Relaxed point defects in ZnPd3Tc4 (P-6m2)

Each is one defect in a periodic cell, named by the atoms that it adds and removes. Nearby atoms may have rearranged, and its site needn't be the most stable one. Unless it was free, the lattice is the bulk crystal's, which may come from another functional.

One Zn vacancy (Pd18Tc24Zn5), relaxed in r2SCAN:
47
Lattice="8.0627 4.655 0 -8.0627 4.655 0 26.8756 0 9.1354" pbc="T T T"
Pd -4.03 2.327 0
Pd 1.328 2.305 0.001
Pd 4.03 2.327 0
Pd 0 4.656 0
Zn 2.688 4.655 0.003
Pd 5.402 4.653 0.001
Pd 1.332 7.007 0.001
Tc 8.063 3.161 2.239
Tc 6.768 5.401 2.239
Tc 9.356 5.403 2.239
Tc 6.698 0.76 2.285
Tc 2.69 3.129 2.29
Tc 5.384 3.109 2.274
Tc 10.741 3.109 2.274
Tc 1.365 5.415 2.29
Tc 4.007 5.42 2.29
Tc 12.118 5.421 2.285
Tc 8.063 7.748 2.274
Tc 5.372 7.784 2.285
Pd 13.438 0 4.568
Pd 9.407 2.328 4.568
Pd 12.091 2.323 4.58
Pd 14.785 2.323 4.555
Pd 17.469 2.328 4.568
Zn 8.063 4.655 4.555
Pd 10.744 4.654 4.555
Zn 13.438 4.655 4.568
Pd 16.131 4.654 4.58
Zn 18.813 4.655 4.58
Pd 12.092 6.988 4.58
Pd 14.784 6.988 4.555
Tc 24.185 3.129 6.845
Tc 22.868 5.42 6.845
Tc 25.511 5.415 6.845
Tc 20.177 0.76 6.851
Tc 16.134 3.109 6.861
Tc 21.491 3.109 6.861
Tc 18.812 3.161 6.896
Tc 14.758 5.421 6.851
Tc 17.519 5.403 6.896
Tc 20.107 5.401 6.896
Tc 18.813 7.748 6.861
Tc 21.504 7.784 6.851
Pd 25.547 2.305 9.134
Pd 21.473 4.653 9.134
Zn 24.188 4.655 9.132
Pd 25.543 7.007 9.134
